Relaxed structures from a DFT study of these cases:
- N on Si's site with added H near the interface of SiO2 on Si(001)
- N on Si's site near the interface of SiO2 on Si(001)

They can include metastable forms and reference structures, such as a clean host or a free molecule. Learned potentials proposed many of the starting structures, and made any amorphous part.

A periodic cell (H6NO86Si165, charge +1), relaxed in r2SCAN:
258
Lattice="12.1738 0 0 0 12.1738 0 -0.3008 0.1299 29.8115" pbc="T T T"
O 0.958 8.335 0.015
O 5.96 6.084 0.11
Si 9.351 11.275 0.09
O 3.799 1.4 0.221
Si 2.455 8.959 0.404
Si 2.246 0.942 0.539
O 10.404 10.113 0.476
Si 4.468 5.568 0.635
Si 11.715 7.697 0.641
Si 7.106 10.579 0.618
Si 5.282 1.931 0.694
Si 11.895 3.927 0.74
Si 7.45 6.627 0.675
Si 9.547 3.298 0.901
O 9.858 0.322 1.011
Si 2.309 10.996 1.681
Si 3.505 7.351 1.833
Si 6.101 0.086 1.924
Si 7.19 8.604 1.934
Si 10.89 9.457 1.922
Si 1.097 2.447 1.957
Si 8.398 4.977 2.045
Si 12.084 5.885 1.996
Si 4.807 3.747 2.066
Si 9.643 1.404 2.222
Si 4.158 11.57 3.148
Si 5.312 8.016 3.248
Si 0.499 10.434 3.167
Si 2.906 3.15 3.317
Si 1.751 6.651 3.268
Si 9.024 9.107 3.336
Si 7.786 0.693 3.44
Si 6.625 4.29 3.416
Si 10.23 5.564 3.399
Si 11.561 1.795 3.458
Si 1.105 8.562 4.548
Si 3.528 1.23 4.567
Si 4.729 9.81 4.633
Si 10.852 3.688 4.712
Si 2.348 4.923 4.729
Si 5.968 6.18 4.654
Si 8.418 10.97 4.686
Si 12.106 12.124 4.733
Si 7.182 2.485 4.796
Si 9.629 7.354 4.769
Si 1.762 0.621 6.028
Si 5.31 1.839 6.033
Si 11.502 7.98 6.025
Si 2.908 9.164 5.982
Si 6.563 10.373 6.023
Si 9.035 3.08 6.098
Si 0.508 4.306 6.057
Si 4.179 5.523 6.059
Si 7.776 6.741 6.07
Si 10.24 11.569 6.06
Si 9.641 1.24 7.422
Si 1.132 2.463 7.393
Si 4.746 3.666 7.411
Si 8.377 4.906 7.435
Si 12.083 6.138 7.391
Si 3.541 7.355 7.387
Si 7.163 8.555 7.421
Si 10.859 9.765 7.426
Si 2.337 10.979 7.389
Si 5.95 12.197 7.392
Si 7.784 0.643 8.744
Si 10.251 5.511 8.739
Si 11.488 1.85 8.764
Si 2.942 3.053 8.794
Si 6.546 4.287 8.808
Si 1.731 6.719 8.759
Si 5.349 7.939 8.794
Si 9.009 9.16 8.763
Si 0.51 10.406 8.765
Si 4.138 11.582 8.772
Si 7.177 2.452 10.135
Si 10.845 3.69 10.117
Si 2.364 4.9 10.135
Si 9.572 7.284 10.093
Si 1.12 8.558 10.084
Si 4.749 9.774 10.13
Si 8.404 11.002 10.103
Si -0.085 0.053 10.152
Si 3.527 1.214 10.175
Si 5.89 6.103 10.2
Si 11.436 7.967 11.398
Si 5.361 1.855 11.517
Si 9.024 3.063 11.476
Si 0.583 4.215 11.483
Si 7.783 6.662 11.501
Si 2.921 9.15 11.475
Si 6.578 10.409 11.461
Si 10.227 11.633 11.455
Si 1.707 0.608 11.589
Si 4.066 5.528 11.66
Si 11.87 6.03 12.578
Si 7.154 8.54 12.743
Si 10.771 9.763 12.748
Si 9.655 1.274 12.853
Si 4.741 3.643 12.938
Si 8.376 4.82 12.887
Si 2.277 10.874 12.894
Si 6.004 12.219 12.872
Si 1.161 2.456 12.976
Si 3.386 7.433 13.001
Si 8.933 9.181 14.086
Si 7.851 0.709 14.243
Si 10.31 5.439 14.152
Si 5.391 7.978 14.158
Si 0.406 10.082 14.178
Si 4.149 11.552 14.159
Si 11.467 1.828 14.264
Si 6.555 4.216 14.335
Si 2.968 3.106 14.41
Si 2.035 7.528 15.046
N 0.526 8.531 15.108
Si 9.67 7.344 15.312
Si 5.969 6.178 15.526
Si 4.951 9.822 15.535
Si 8.45 11.011 15.517
Si -0.101 12.046 15.457
Si 10.921 3.7 15.643
Si 3.573 1.062 15.693
Si 2.4 5.12 15.732
Si 7.167 2.388 15.808
Si 11.495 8.261 16.372
Si 3.068 9.052 16.637
Si 7.955 6.631 16.666
O 2.133 10.375 16.841
Si 10.413 11.16 16.803
Si 1.816 11.985 16.775
Si 8.906 3.603 16.919
Si 6.525 10.951 16.851
Si 5.555 1.038 17.04
Si 0.724 4.079 16.994
Si 4.332 5.535 17.084
O 11.008 9.641 17.082
O 8.29 5.107 17.153
O 1.121 2.607 17.584
O -0.082 7.317 17.552
H 4.824 4.259 17.685
O 7.918 7.703 17.892
O 3.182 8.364 18.124
H 10.188 11.82 18.113
O 1.533 0.225 18.34
O 6.902 10.185 18.262
O 9.357 3.253 18.449
O 0.599 4.949 18.357
Si 4.225 7.257 18.713
Si 11.939 6.261 18.777
Si 1.612 1.754 18.884
Si 7.087 8.688 18.866
O 10.408 5.752 18.982
O 5.617 8.041 19.008
Si 4.619 1.32 19.234
O 3.171 2.091 19.188
Si 9.765 4.37 19.575
O 4.387 11.992 19.847
O 0.451 6.844 20.09
O 0.702 1.945 20.204
O 5.55 2.19 20.233
O 3.743 6.747 20.187
O 7.91 8.811 20.247
O 10.891 3.635 20.442
O 8.48 4.785 20.428
H 2.15 11.044 20.608
O 6.115 5.767 20.785
O 10.517 1.021 20.986
O 7.925 1.43 21.01
Si 11.532 2.29 21.045
O 8.799 11.152 21.123
Si 3.482 11.397 21.087
H 2.412 8.366 21.282
Si 4.756 6.383 21.418
Si 6.537 2.07 21.512
Si 7.325 4.989 21.518
Si 9.105 0.49 21.589
Si 8.144 9.738 21.562
Si 0.559 7.176 21.664
O 4.167 10.073 21.716
O 1.723 8.258 21.942
O 6.811 3.558 22.078
O 11.303 7.782 22.079
O 3.379 0.373 22.222
O 5.129 7.721 22.233
O 4.08 5.24 22.32
O 6.703 9.919 22.262
O 0.818 5.821 22.528
O 11.807 2.673 22.598
O 9.134 9.072 22.632
Si 5.257 9.288 22.606
O 5.869 1.156 22.679
O 7.79 5.889 22.783
O 9.957 4.577 23.144
O 9.072 0.609 23.204
Si 4.34 1.173 23.242
O 3.856 2.709 23.213
Si 10.376 8.29 23.282
Si 3.89 4.266 23.591
Si 11.037 3.531 23.748
Si 8.981 5.66 23.859
Si 1.083 5.413 24.072
O 9.785 7.034 24.127
O 2.471 4.632 24.247
O 5.027 9.459 24.206
O 11.274 9.203 24.276
O 11.311 0.226 24.451
Si 9.879 0.964 24.553
O -0.059 4.385 24.592
O 4.254 0.472 24.705
O 10.182 2.542 24.695
O 5.058 4.52 24.69
O 1.092 6.747 24.971
O 1.706 12 24.982
O 4.805 7.071 25.13
O 8.419 5.104 25.261
Si 5.449 8.517 25.462
O 7.075 8.5 25.624
Si 0.225 12.176 25.614
Si 3.094 0.116 25.78
O 9.061 0.49 25.849
Si 4.959 5.638 25.858
Si 11.181 9.416 25.886
O 9.591 9.443 26.156
O -0.247 10.792 26.347
Si 1.119 7.407 26.445
O 2.274 8.542 26.48
O 0.313 1.35 26.553
Si 8.066 9.29 26.643
O 2.91 1.409 26.75
Si 7.765 5.1 26.732
O 6.302 5.781 26.733
O 11.877 8.171 26.67
O 3.701 5.255 26.778
O 7.457 10.786 26.797
O 3.327 11.021 26.75
O 4.828 8.983 26.889
Si 8.285 12.132 27.147
O 7.459 3.588 27.195
Si 3.329 9.489 27.255
Si 1.551 1.951 27.454
O 1.39 6.221 27.535
O 1.746 3.57 27.61
O 7.272 1.066 27.729
O 8.74 5.916 27.745
Si 2.476 5.026 27.793
O 8.139 8.51 28.059
O 9.32 11.765 28.34
Si 7.277 2.535 28.396
Si 8.724 7.177 28.793
O 3.01 9.379 28.844
O 1.251 1.24 28.886
H -0.172 4.296 29.144
O 5.883 2.614 29.238
H 6.003 10.49 29.197
O 3.132 5.188 29.273
O 10.251 7.444 29.335
O 8.546 2.807 29.357

A periodic cell (H6NO86Si165, charge +1), relaxed in r2SCAN:
258
Lattice="12.1738 0 0 0 12.1738 0 -0.3008 0.1299 29.8115" pbc="T T T"
O 0.966 8.329 0.016
O 5.974 6.078 0.114
Si 9.358 11.262 0.108
O 3.811 1.395 0.232
Si 2.463 8.955 0.404
Si 2.257 0.933 0.543
O 10.405 10.092 0.485
Si 4.484 5.557 0.639
Si 11.725 7.684 0.64
Si 7.113 10.575 0.631
Si 5.294 1.928 0.7
Si 11.901 3.916 0.741
Si 7.466 6.621 0.672
Si 9.553 3.287 0.901
O 9.874 0.303 1.034
Si 2.318 10.989 1.685
Si 3.516 7.344 1.829
Si 6.113 0.085 1.935
Si 7.206 8.597 1.937
Si 10.899 9.44 1.929
Si 1.104 2.44 1.96
Si 8.408 4.969 2.048
Si 12.091 5.874 1.998
Si 4.819 3.742 2.076
Si 9.65 1.399 2.231
Si 5.324 8.013 3.244
Si 0.507 10.428 3.168
Si 4.166 11.57 3.152
Si 2.91 3.152 3.319
Si 1.758 6.647 3.265
Si 9.035 9.102 3.348
Si 6.634 4.29 3.424
Si 10.237 5.561 3.405
Si 7.796 0.694 3.455
Si 11.564 1.799 3.468
Si 1.11 8.555 4.548
Si 3.534 1.232 4.57
Si 4.742 9.809 4.631
Si 10.849 3.689 4.728
Si 2.348 4.923 4.733
Si 5.983 6.185 4.657
Si 8.434 10.967 4.698
Si 12.112 12.118 4.73
Si 7.193 2.487 4.81
Si 9.636 7.348 4.781
Si 1.761 0.632 6.022
Si 5.308 1.852 6.036
Si 4.185 5.536 6.047
Si 11.511 7.976 6.034
Si 2.918 9.159 5.972
Si 6.574 10.366 6.027
Si 9.029 3.092 6.127
Si 0.504 4.315 6.066
Si 7.785 6.737 6.086
Si 10.259 11.585 6.074
Si 9.667 1.254 7.442
Si 1.13 2.467 7.395
Si 4.756 3.692 7.404
Si 12.073 6.138 7.416
Si 3.544 7.358 7.387
Si 7.17 8.553 7.434
Si 10.855 9.758 7.432
Si 2.341 10.973 7.371
Si 5.978 12.204 7.38
Si 8.377 4.919 7.48
Si 7.803 0.647 8.743
Si 4.137 11.607 8.734
Si 11.492 1.917 8.8
Si 2.941 3.099 8.762
Si 6.521 4.308 8.84
Si 10.243 5.536 8.788
Si 1.741 6.714 8.759
Si 5.35 7.909 8.801
Si 9.009 9.158 8.78
Si 0.514 10.445 8.753
Si -0.094 0.078 10.144
Si 3.563 1.261 10.104
Si 7.229 2.467 10.119
Si 9.563 7.317 10.148
Si 1.053 8.531 10.072
Si 4.794 9.774 10.102
Si 8.396 11 10.113
Si 10.916 3.761 10.202
Si 2.35 4.9 10.161
Si 5.851 6.104 10.283
Si 2.82 9.42 11.241
Si 5.417 1.806 11.447
Si 11.396 7.986 11.442
Si 1.731 0.735 11.478
Si 9.052 3.117 11.477
Si 7.753 6.672 11.543
Si 6.583 10.366 11.496
Si 10.211 11.663 11.452
Si 0.594 4.41 11.603
Si 3.997 5.461 11.748
Si 9.674 1.321 12.834
Si 6.983 8.467 12.832
Si 10.718 9.799 12.754
Si 2.28 11.013 12.796
Si 5.999 12.195 12.847
Si 1.228 2.537 12.945
Si 4.849 3.545 12.885
Si 8.484 4.88 12.92
Si 0.091 6.371 12.906
Si 3.054 6.532 13.801
N 1.381 7.189 13.86
Si 8.859 9.159 14.107
Si 0.407 10.378 14.055
Si 4.157 11.473 14.134
Si 7.845 0.72 14.181
Si 11.505 1.948 14.205
Si 10.423 5.574 14.161
Si 6.631 4.201 14.3
Si 5.115 7.83 14.256
Si 3.143 2.859 14.356
Si 1.078 8.405 15.175
Si 9.682 7.4 15.406
Si -0.117 12.209 15.424
Si 8.373 11.026 15.451
Si 10.989 3.783 15.604
Si 2.824 4.832 15.565
Si 6.025 6.109 15.55
Si 4.776 9.727 15.583
Si 3.613 0.943 15.687
Si 7.196 2.365 15.768
Si 7.978 6.581 16.694
Si 11.358 8.367 16.698
Si 2.79 9.153 16.662
Si 10.319 11.359 16.709
Si 0.843 4.314 16.797
Si 6.46 10.893 16.8
Si 1.755 12.11 16.82
Si 8.958 3.554 16.884
Si 5.579 1.006 17.02
O 8.335 5.051 17.145
O 10.938 9.89 17.075
Si 4.487 5.396 17.152
O 2.055 10.532 17.156
O 0.663 5.659 17.678
O 1.172 3.119 17.87
H 5.054 4.227 17.882
O 7.849 7.587 17.967
O 3.019 8.198 17.987
H 10.067 12.12 17.961
O 11.525 7.765 18.201
O 6.929 10.139 18.187
O 1.39 0.555 18.281
O 9.312 3.101 18.416
Si 4.157 7.218 18.638
Si 11.857 6.307 18.786
Si 7.015 8.656 18.842
O 10.497 5.447 18.887
O 5.493 8.111 18.906
Si 1.635 2.004 18.952
Si 4.637 1.315 19.209
O 3.232 2.163 19.211
Si 9.732 4.19 19.56
O 4.344 11.988 19.795
O 5.642 2.115 20.193
O 0.462 6.386 20.173
O 3.733 6.735 20.151
O 7.788 8.796 20.248
O 0.776 2.042 20.323
O 8.455 4.741 20.356
O 10.771 3.465 20.521
H 2.145 11.02 20.618
O 6.106 5.759 20.768
O 8.029 1.45 21.044
O 10.62 0.888 21.086
Si 11.561 2.218 21.14
H 2.448 7.995 21.14
O 8.762 11.126 21.107
Si 3.483 11.392 21.067
Si 4.745 6.377 21.395
Si 6.597 2.036 21.498
Si 7.326 4.964 21.474
Si 9.149 0.432 21.617
Si 8.129 9.703 21.552
Si 0.567 6.973 21.67
O 4.22 10.1 21.697
O 1.746 8.068 21.794
O 6.806 3.541 22.049
O 11.342 7.673 22.053
O 3.401 0.378 22.194
O 5.112 7.72 22.204
O 4.06 5.253 22.323
O 6.738 9.873 22.348
O 9.195 9.018 22.532
O 0.804 5.689 22.627
Si 5.26 9.279 22.61
O 5.912 1.115 22.652
O 11.826 2.64 22.681
O 7.826 5.853 22.734
O 9.069 0.523 23.234
Si 4.38 1.158 23.213
O 3.929 2.703 23.17
O 9.998 4.56 23.184
Si 10.408 8.236 23.23
Si 3.913 4.249 23.584
Si 11.041 3.496 23.817
Si 8.987 5.64 23.845
O 9.778 7.022 24.107
Si 1.1 5.314 24.163
O 11.295 9.155 24.233
O 4.992 9.437 24.207
O 2.493 4.533 24.284
O 11.322 0.216 24.452
Si 9.875 0.921 24.569
O 4.272 0.466 24.682
O 10.137 2.507 24.717
O -0.053 4.307 24.707
O 5.077 4.517 24.684
O 1.141 6.671 25.023
O 1.722 11.992 24.96
O 4.808 7.056 25.135
O 8.398 5.104 25.246
Si 5.443 8.507 25.461
O 7.071 8.495 25.609
Si 0.244 12.151 25.602
Si 11.191 9.38 25.843
Si 3.111 12.281 25.757
O 9.077 0.444 25.872
Si 4.963 5.625 25.862
O 9.599 9.428 26.111
O -0.224 10.75 26.308
Si 1.129 7.38 26.472
O 2.271 8.528 26.497
O 0.33 1.315 26.557
O 11.875 8.136 26.644
Si 8.08 9.27 26.622
O 2.926 1.396 26.734
Si 7.765 5.082 26.726
O 6.301 5.762 26.747
O 3.336 11.01 26.728
O 3.7 5.244 26.776
O 7.466 10.759 26.815
O 4.829 8.969 26.893
O 7.466 3.566 27.186
Si 8.29 12.106 27.166
Si 3.332 9.483 27.253
Si 1.568 1.93 27.449
O 1.757 3.552 27.611
O 1.401 6.212 27.584
O 7.278 1.047 27.737
O 8.749 5.886 27.742
Si 2.487 5.007 27.806
O 8.168 8.481 28.032
Si 7.284 2.521 28.394
O 9.327 11.751 28.361
Si 8.741 7.154 28.782
O 3.014 9.39 28.844
O 1.274 1.224 28.884
H -0.165 4.286 29.146
O 5.891 2.606 29.24
H 6.012 10.488 29.208
O 3.159 5.155 29.28
O 10.265 7.424 29.331
O 8.553 2.796 29.355

A periodic cell (H6NO86Si165, charge +1), relaxed in r2SCAN:
258
Lattice="12.1738 0 0 0 12.1738 0 -0.3008 0.1299 29.8115" pbc="T T T"
O 0.979 8.335 0.012
O 5.992 6.08 0.113
Si 9.374 11.255 0.121
O 3.836 1.39 0.225
Si 2.474 8.961 0.408
Si 2.284 0.927 0.544
O 10.433 10.098 0.498
Si 4.5 5.559 0.636
Si 11.74 7.686 0.64
Si 7.131 10.572 0.643
Si 5.314 1.927 0.707
Si 11.926 3.918 0.744
Si 7.482 6.626 0.676
Si 9.578 3.292 0.905
O 9.883 0.313 1.027
Si 2.339 10.989 1.698
Si 3.534 7.347 1.827
Si 6.133 0.086 1.944
Si 7.225 8.597 1.949
Si 10.923 9.44 1.941
Si 1.134 2.438 1.954
Si 8.429 4.973 2.049
Si 12.115 5.879 1.994
Si 4.837 3.744 2.076
Si 9.676 1.403 2.233
Si 0.529 10.429 3.183
Si 4.189 11.567 3.166
Si 2.934 3.146 3.324
Si 1.78 6.653 3.267
Si 5.34 8.015 3.251
Si 6.655 4.29 3.426
Si 10.262 5.567 3.401
Si 9.057 9.111 3.356
Si 7.82 0.699 3.458
Si 11.602 1.788 3.459
Si 3.553 1.226 4.582
Si 1.14 8.56 4.558
Si 4.769 9.808 4.648
Si 10.898 3.687 4.701
Si 2.376 4.926 4.729
Si 6.005 6.186 4.659
Si 8.464 10.981 4.707
Si -0.037 12.121 4.749
Si 7.21 2.487 4.816
Si 9.668 7.356 4.78
Si 1.788 0.62 6.048
Si 11.537 7.987 6.041
Si 2.941 9.167 5.991
Si 6.611 10.376 6.036
Si 5.329 1.835 6.05
Si 9.087 3.081 6.085
Si 0.536 4.321 6.063
Si 4.207 5.538 6.052
Si 7.813 6.746 6.077
Si 10.282 11.583 6.097
Si 9.686 1.27 7.449
Si 1.15 2.474 7.395
Si 4.77 3.686 7.401
Si 8.461 4.909 7.416
Si -0.054 6.151 7.412
Si 3.572 7.362 7.395
Si 7.225 8.568 7.436
Si 2.362 10.969 7.41
Si 5.977 12.188 7.413
Si 10.9 9.765 7.456
Si 7.815 0.656 8.749
Si 6.626 4.266 8.735
Si 11.515 1.921 8.809
Si 2.951 3.096 8.778
Si 10.288 5.544 8.769
Si 1.764 6.743 8.781
Si 5.393 7.951 8.778
Si 9.062 9.148 8.809
Si 0.547 10.4 8.807
Si 4.164 11.551 8.8
Si -0.076 0.077 10.14
Si 3.556 1.247 10.115
Si 7.214 2.475 10.131
Si 6.046 6.093 10.082
Si 8.42 11.012 10.102
Si 10.935 3.784 10.195
Si 2.38 4.926 10.16
Si 9.678 7.308 10.181
Si 1.142 8.549 10.159
Si 4.757 9.723 10.188
Si 10.235 11.652 11.45
Si 1.745 0.665 11.507
Si 5.37 1.848 11.487
Si 9.051 3.128 11.464
Si 4.267 5.462 11.465
Si 7.825 6.692 11.504
Si 11.505 7.946 11.542
Si 6.599 10.411 11.471
Si 0.599 4.429 11.63
Si 2.941 9.045 11.581
Si 9.635 1.311 12.805
Si 7.232 8.577 12.768
Si 10.813 9.813 12.769
Si 2.322 10.955 12.804
Si 1.155 2.513 12.894
Si 4.746 3.646 12.883
Si 8.378 4.857 12.907
Si 3.703 7.181 12.925
Si 5.977 12.225 12.852
Si -0.013 6.262 13.103
Si 8.99 9.22 14.134
Si 0.479 10.291 14.095
Si 7.817 0.75 14.172
Si 11.463 1.861 14.175
Si 10.252 5.527 14.192
Si 5.474 8.014 14.182
Si 4.101 11.633 14.158
Si 2.852 3.292 14.343
Si 6.527 4.238 14.299
N 0.992 6.748 14.535
Si 2.562 5.921 14.715
Si 0.921 8.327 15.409
Si 12.009 12.132 15.429
Si 10.845 3.679 15.549
Si 5.948 6.169 15.524
Si 9.617 7.392 15.458
Si 4.726 9.797 15.539
Si 8.337 11.069 15.461
Si 3.516 1.226 15.652
Si 7.119 2.398 15.74
Si 3.96 5.875 16.734
Si 7.883 6.575 16.732
Si 2.739 9.219 16.702
Si 6.39 10.935 16.783
Si 10.249 11.385 16.769
Si 1.727 12.24 16.773
Si 8.852 3.539 16.929
Si 0.578 4.179 16.895
Si 11.217 8.405 16.852
Si 5.498 1.069 16.996
O 2.112 10.68 17.059
H 3.861 4.465 17.215
O 8.295 5.055 17.188
O 10.734 9.897 17.273
O 0.614 5.643 17.57
O 1.083 3.151 18.015
O 7.816 7.61 17.985
H 10.029 12.244 17.962
O 2.955 8.493 18.177
O 6.884 10.179 18.168
O 1.351 0.59 18.276
O 11.435 7.721 18.316
O 9.215 3.057 18.446
Si 4.06 7.368 18.607
O 10.54 5.309 18.846
Si 11.845 6.247 18.781
Si 6.975 8.7 18.83
O 5.463 8.133 18.878
Si 1.617 1.98 19.035
Si 4.626 1.337 19.208
O 3.208 2.179 19.246
Si 9.71 4.125 19.58
O 4.34 12.005 19.78
O 0.488 6.278 20.146
O 3.728 6.703 20.073
O 5.648 2.126 20.182
O 7.741 8.834 20.237
O 0.776 1.982 20.407
O 8.478 4.758 20.38
O 10.745 3.38 20.524
H 2.152 11.012 20.599
O 6.111 5.761 20.746
O 10.617 0.834 21.147
O 8.039 1.469 21.056
H 2.435 7.969 21.067
O 8.711 11.135 21.146
Si 3.488 11.391 21.05
Si 11.546 2.167 21.197
Si 4.728 6.364 21.34
Si 6.596 2.043 21.494
Si 7.321 4.974 21.477
Si 0.57 6.925 21.633
Si 8.108 9.693 21.562
Si 9.125 0.428 21.659
O 1.733 8.038 21.72
O 4.241 10.106 21.673
O 6.797 3.55 22.043
O 11.342 7.626 22.004
O 3.397 0.373 22.18
O 5.062 7.709 22.158
O 4.04 5.238 22.269
O 6.738 9.818 22.395
O 9.213 8.991 22.481
O 5.909 1.109 22.635
O 0.809 5.667 22.616
Si 5.239 9.255 22.606
O 11.811 2.633 22.719
O 7.814 5.859 22.74
O 3.932 2.7 23.138
Si 4.376 1.154 23.198
O 9.985 4.548 23.185
Si 10.422 8.212 23.19
O 9.036 0.546 23.271
Si 3.911 4.247 23.547
Si 11.028 3.503 23.847
Si 8.981 5.638 23.846
O 9.789 7.013 24.084
Si 1.106 5.311 24.157
O 11.309 9.135 24.188
O 4.951 9.409 24.197
O 2.493 4.516 24.257
O 11.314 0.231 24.449
Si 9.868 0.933 24.596
O 5.079 4.526 24.64
O 4.268 0.465 24.665
O -0.06 4.326 24.716
O 10.13 2.519 24.755
O 1.719 11.996 24.943
O 1.172 6.675 25.002
O 4.8 7.046 25.139
O 8.405 5.108 25.25
Si 5.43 8.499 25.459
O 7.059 8.497 25.594
Si 0.241 12.146 25.592
Si 3.107 12.281 25.743
Si 4.963 5.606 25.846
Si 11.192 9.362 25.802
O 9.088 0.446 25.9
O 9.596 9.414 26.058
O -0.225 10.732 26.27
Si 1.137 7.373 26.458
O 2.267 8.531 26.499
O 0.333 1.298 26.563
O 11.872 8.118 26.606
Si 8.085 9.263 26.601
O 2.928 1.397 26.717
Si 7.77 5.071 26.732
O 6.299 5.737 26.734
O 3.331 11.009 26.711
O 3.7 5.204 26.751
O 7.476 10.752 26.807
O 4.824 8.97 26.889
O 7.482 3.55 27.183
Si 8.297 12.094 27.186
Si 3.329 9.488 27.253
Si 1.574 1.918 27.452
O 1.759 3.54 27.618
O 1.411 6.2 27.562
O 8.748 5.878 27.748
O 7.29 1.035 27.762
Si 2.496 4.995 27.799
O 8.19 8.473 28.006
Si 7.305 2.517 28.405
O 9.338 11.725 28.368
Si 8.753 7.155 28.781
O 3.018 9.404 28.843
O 1.298 1.201 28.883
H -0.146 4.29 29.147
O 5.913 2.612 29.249
H 6.036 10.485 29.215
O 3.179 5.164 29.264
O 10.279 7.429 29.327
O 8.577 2.804 29.356
